Relaxed surfaces of FeMgAl2Cr2O8 (Imm2)

Miller indices refer to the conventional cell with roughly a = 5.9 Å, b = 5.8 Å, c = 8.2 Å. A slab's termination, or an adsorbate's site, needn't be the most stable one. Unless it was free, the lattice is the bulk crystal's, which may come from another functional.

A (110) slab with O added as an adsorbate (8 Al, 8 Cr, 4 Fe, 4 Mg and 33 O atoms, net moment 1.6 μB), relaxed in RPBE with the first 29 atoms held:
57
Lattice="8.3143 0 0 0 8.3791 0 0 0 22.7363" pbc="T T F"
O 7.184 1.83 6.77
O 1.028 4.161 6.832
O 2.931 5.947 6.846
O 5.355 0.064 6.937
Mg 0.948 2.023 7.045
Cr 5.218 2.007 7.045
O 3.084 2.299 7.003
Cr 0.989 6.2 7.045
O 5.099 4.013 7.125
Fe 7.238 4.2 7.059
O 7.308 6.372 7.113
O 0.773 8.274 7.109
Al 3.045 4.157 7.168
Al 7.184 8.327 7.205
Fe 4.079 7.234 7.745
O 5.05 2.18 8.968
O 3.184 4.046 9.01
O 0.864 6.391 9.02
O 1.093 1.816 9.076
Cr 3.061 1.997 9.088
Al 5.101 4.125 9.115
O 7.341 8.245 9.057
Al 0.98 8.284 9.117
O 7.006 4.25 9.181
O 5.131 6.072 9.155
Cr 7.141 6.235 9.162
O 2.953 8.352 9.174
Mg 6.168 1.001 10.129
Mg 1.987 5.19 10.108
O 1.114 0.052 11.025
O 3.013 1.868 11.094
Cr 0.933 2.033 11.073
Al 7.182 4.042 11.104
O 5.196 4.149 11.058
O 7.298 2.203 11.162
O 0.824 4.043 11.172
O 7.065 5.975 11.158
Cr 5.1 6.184 11.162
O 4.979 8.233 11.245
Al 3.033 8.312 11.175
O 3.113 6.365 11.268
Fe 4.132 2.998 12.417
Al 1.05 4.109 13.014
Al 5.481 8.33 13.014
Fe 0.866 0.068 13.148
O 0.792 2.21 13.132
O 7.378 4.109 13.106
O 2.81 8.149 13.105
O 2.892 4.199 13.221
Mg 7.283 6.134 13.236
Cr 2.948 6.189 13.19
O 5.062 6.528 13.214
O 5.354 1.741 13.3
O 7.243 8.142 13.423
O 1.026 5.896 13.497
Cr 7.195 2.289 13.701
O 7.299 2.245 15.293

A (110) slab (8 Al, 8 Cr, 4 Fe, 4 Mg and 32 O atoms, net moment 0.1 μB), relaxed in RPBE with the first 29 atoms held:
56
Lattice="8.3143 0 0 0 8.3791 0 0 0 22.7363" pbc="T T F"
O 7.184 1.83 6.77
O 1.028 4.161 6.832
O 2.931 5.947 6.846
O 5.355 0.064 6.937
Mg 0.948 2.023 7.045
Cr 5.218 2.007 7.045
O 3.084 2.299 7.003
Cr 0.989 6.2 7.045
O 5.099 4.013 7.125
Fe 7.238 4.2 7.059
O 7.308 6.372 7.113
O 0.773 8.274 7.109
Al 3.045 4.157 7.168
Al 7.184 8.327 7.205
Fe 4.079 7.234 7.745
O 5.05 2.18 8.968
O 3.184 4.046 9.01
O 0.864 6.391 9.02
O 1.093 1.816 9.076
Cr 3.061 1.997 9.088
Al 5.101 4.125 9.115
O 7.341 8.245 9.057
Al 0.98 8.284 9.117
O 7.006 4.25 9.181
O 5.131 6.072 9.155
Cr 7.141 6.235 9.162
O 2.953 8.352 9.174
Mg 6.168 1.001 10.129
Mg 1.987 5.19 10.108
O 1.15 0.064 11.056
O 3.025 1.881 11.08
Cr 1.023 2.046 11.074
Al 7.173 4.101 11.117
O 5.208 4.164 11.062
Cr 5.096 6.185 11.147
Al 3.055 8.314 11.116
O 7.29 2.197 11.232
O 0.812 4.056 11.18
O 7.065 6.009 11.163
O 4.973 8.238 11.229
O 3.106 6.371 11.269
Fe 4.073 3.045 12.502
Al 0.972 4.133 13.033
O 0.847 2.185 13.122
O 7.378 4.074 13.126
O 3.057 8.202 13.116
Al 5.111 8.346 13.068
Cr 7.17 2.01 13.165
Cr 2.938 6.19 13.195
Mg 7.21 6.218 13.192
O 5.077 6.492 13.238
Fe 0.942 8.365 13.184
O 2.799 4.255 13.306
O 5.239 1.756 13.391
O 7.142 8.361 13.403
O 0.966 6.012 13.472

A (110) slab with CO added as an adsorbate (8 Al, 1 C, 8 Cr, 4 Fe, 4 Mg and 33 O atoms, net moment 0.5 μB), relaxed in RPBE with the first 29 atoms held:
58
Lattice="8.3143 0 0 0 8.3791 0 0 0 22.7363" pbc="T T F"
O 7.184 1.83 6.77
O 1.028 4.161 6.832
O 2.931 5.947 6.846
O 5.355 0.064 6.937
Mg 0.948 2.023 7.045
Cr 5.218 2.007 7.045
O 3.084 2.299 7.003
Cr 0.989 6.2 7.045
O 5.099 4.013 7.125
Fe 7.238 4.2 7.059
O 7.308 6.372 7.113
O 0.773 8.274 7.109
Al 3.045 4.157 7.168
Al 7.184 8.327 7.205
Fe 4.079 7.234 7.745
O 5.05 2.18 8.968
O 3.184 4.046 9.01
O 0.864 6.391 9.02
O 1.093 1.816 9.076
Cr 3.061 1.997 9.088
Al 5.101 4.125 9.115
O 7.341 8.245 9.057
Al 0.98 8.284 9.117
O 7.006 4.25 9.181
O 5.131 6.072 9.155
Cr 7.141 6.235 9.162
O 2.953 8.352 9.174
Mg 6.168 1.001 10.129
Mg 1.987 5.19 10.108
O 1.151 0.05 11.006
O 3.018 1.894 11.091
Cr 1.003 2 11.096
O 5.203 4.163 11.051
O 7.073 6.022 11.148
Al 3.006 8.296 11.149
O 7.286 2.187 11.239
O 0.824 4.035 11.172
Al 7.199 4.111 11.156
Cr 5.094 6.211 11.172
O 4.944 8.238 11.206
O 3.096 6.364 11.286
Fe 4.087 3.097 12.358
Al 0.962 4.135 13.04
O 0.848 2.196 13.142
O 7.374 4.065 13.085
Mg 7.39 6.453 13.135
O 3.146 8.221 13.137
Al 5.096 8.359 13.072
Cr 7.117 2 13.163
O 2.837 4.227 13.24
Cr 2.949 6.172 13.207
O 5.048 6.458 13.17
O 5.18 1.85 13.285
O 6.916 0.047 13.449
O 1.018 5.934 13.501
Fe 1.505 0.543 14.067
C 1.357 0.465 15.863
O 1.293 0.436 17.032

A (110) slab with CO added as an adsorbate (8 Al, 1 C, 8 Cr, 4 Fe, 4 Mg and 33 O atoms, net moment 0.3 μB), relaxed in RPBE with the first 29 atoms held:
58
Lattice="8.3143 0 0 0 8.3791 0 0 0 22.7363" pbc="T T F"
O 7.184 1.83 6.77
O 1.028 4.161 6.832
O 2.931 5.947 6.846
O 5.355 0.064 6.937
Mg 0.948 2.023 7.045
Cr 5.218 2.007 7.045
O 3.084 2.299 7.003
Cr 0.989 6.2 7.045
O 5.099 4.013 7.125
Fe 7.238 4.2 7.059
O 7.308 6.372 7.113
O 0.773 8.274 7.109
Al 3.045 4.157 7.168
Al 7.184 8.327 7.205
Fe 4.079 7.234 7.745
O 5.05 2.18 8.968
O 3.184 4.046 9.01
O 0.864 6.391 9.02
O 1.093 1.816 9.076
Cr 3.061 1.997 9.088
Al 5.101 4.125 9.115
O 7.341 8.245 9.057
Al 0.98 8.284 9.117
O 7.006 4.25 9.181
O 5.131 6.072 9.155
Cr 7.141 6.235 9.162
O 2.953 8.352 9.174
Mg 6.168 1.001 10.129
Mg 1.987 5.19 10.108
O 1.147 0.057 11.052
O 3.014 1.884 11.075
Cr 0.994 2.041 11.083
Al 7.168 4.073 11.121
O 5.202 4.161 11.058
Cr 5.096 6.183 11.143
Al 3.053 8.318 11.115
O 0.809 4.053 11.172
O 7.062 5.997 11.158
O 4.969 8.231 11.21
O 7.27 2.188 11.279
O 3.105 6.369 11.268
Fe 4.072 3.045 12.477
Al 0.987 4.154 13.018
Al 5.141 8.353 13.039
O 0.862 2.203 13.124
O 7.392 4.104 13.126
O 3.055 8.208 13.103
Cr 2.949 6.204 13.185
Mg 7.216 6.225 13.177
O 5.076 6.499 13.228
Fe 0.927 8.376 13.167
O 5.236 1.762 13.347
Cr 7.197 2.06 13.318
O 2.813 4.263 13.289
O 7.138 8.346 13.363
O 0.982 6.022 13.458
C 7.194 2.137 15.329
O 7.151 2.187 16.478

A (110) slab with CO added as an adsorbate (8 Al, 1 C, 8 Cr, 4 Fe, 4 Mg and 33 O atoms, net moment 2.1 μB), relaxed in RPBE with the first 29 atoms held:
58
Lattice="8.3143 0 0 0 8.3791 0 0 0 22.7363" pbc="T T F"
O 7.184 1.83 6.77
O 1.028 4.161 6.832
O 2.931 5.947 6.846
O 5.355 0.064 6.937
Mg 0.948 2.023 7.045
Cr 5.218 2.007 7.045
O 3.084 2.299 7.003
Cr 0.989 6.2 7.045
O 5.099 4.013 7.125
Fe 7.238 4.2 7.059
O 7.308 6.372 7.113
O 0.773 8.274 7.109
Al 3.045 4.157 7.168
Al 7.184 8.327 7.205
Fe 4.079 7.234 7.745
O 5.05 2.18 8.968
O 3.184 4.046 9.01
O 0.864 6.391 9.02
O 1.093 1.816 9.076
Cr 3.061 1.997 9.088
Al 5.101 4.125 9.115
O 7.341 8.245 9.057
Al 0.98 8.284 9.117
O 7.006 4.25 9.181
O 5.131 6.072 9.155
Cr 7.141 6.235 9.162
O 2.953 8.352 9.174
Mg 6.168 1.001 10.129
Mg 1.987 5.19 10.108
O 1.159 0.068 11.048
O 3.041 1.89 11.09
Cr 1.053 2.053 11.055
O 0.778 4.058 11.135
Al 7.153 4.093 11.112
O 5.223 4.172 11.084
Cr 5.096 6.172 11.138
Al 3.06 8.346 11.092
O 7.303 2.179 11.235
O 7.066 6.017 11.157
O 4.971 8.222 11.204
O 3.102 6.389 11.261
Fe 4.212 3.16 12.95
Al 0.936 4.127 12.977
Al 5.027 8.308 13.032
Cr 7.228 1.959 13.144
O 0.881 2.198 13.109
O 7.384 4.059 13.106
O 2.74 4.29 13.131
O 3.064 8.212 13.113
Fe 0.946 0.015 13.176
Cr 2.899 6.209 13.162
Mg 7.224 6.235 13.18
O 5.089 6.496 13.229
O 5.312 1.652 13.355
O 7.248 8.35 13.411
O 0.969 5.998 13.462
C 4.843 3.845 14.415
O 5.182 4.213 15.469

A (110) slab with CO added as an adsorbate (8 Al, 1 C, 8 Cr, 4 Fe, 4 Mg and 33 O atoms, net moment 0.1 μB), relaxed in RPBE with the first 29 atoms held:
58
Lattice="8.3143 0 0 0 8.3791 0 0 0 22.7363" pbc="T T F"
O 7.184 1.83 6.77
O 1.028 4.161 6.832
O 2.931 5.947 6.846
O 5.355 0.064 6.937
Mg 0.948 2.023 7.045
Cr 5.218 2.007 7.045
O 3.084 2.299 7.003
Cr 0.989 6.2 7.045
O 5.099 4.013 7.125
Fe 7.238 4.2 7.059
O 7.308 6.372 7.113
O 0.773 8.274 7.109
Al 3.045 4.157 7.168
Al 7.184 8.327 7.205
Fe 4.079 7.234 7.745
O 5.05 2.18 8.968
O 3.184 4.046 9.01
O 0.864 6.391 9.02
O 1.093 1.816 9.076
Cr 3.061 1.997 9.088
Al 5.101 4.125 9.115
O 7.341 8.245 9.057
Al 0.98 8.284 9.117
O 7.006 4.25 9.181
O 5.131 6.072 9.155
Cr 7.141 6.235 9.162
O 2.953 8.352 9.174
Mg 6.168 1.001 10.129
Mg 1.987 5.19 10.108
O 1.15 0.063 11.056
O 3.025 1.881 11.08
Cr 1.023 2.046 11.074
Al 7.173 4.102 11.117
O 5.208 4.165 11.062
Cr 5.096 6.186 11.147
Al 3.055 8.314 11.117
O 7.29 2.197 11.233
O 0.812 4.056 11.18
O 7.065 6.009 11.163
O 4.972 8.239 11.229
O 3.107 6.371 11.269
Fe 4.074 3.045 12.501
Al 0.971 4.135 13.033
O 0.847 2.185 13.123
O 7.377 4.074 13.126
O 3.057 8.203 13.117
Al 5.107 8.346 13.069
Cr 7.169 2.009 13.166
Cr 2.936 6.189 13.195
Mg 7.209 6.218 13.193
O 5.078 6.493 13.239
Fe 0.938 8.376 13.187
O 2.799 4.254 13.307
O 5.239 1.756 13.393
O 7.141 8.363 13.402
O 0.967 6.009 13.472
O 1.168 0.365 17.035
C 1.817 0.609 17.94
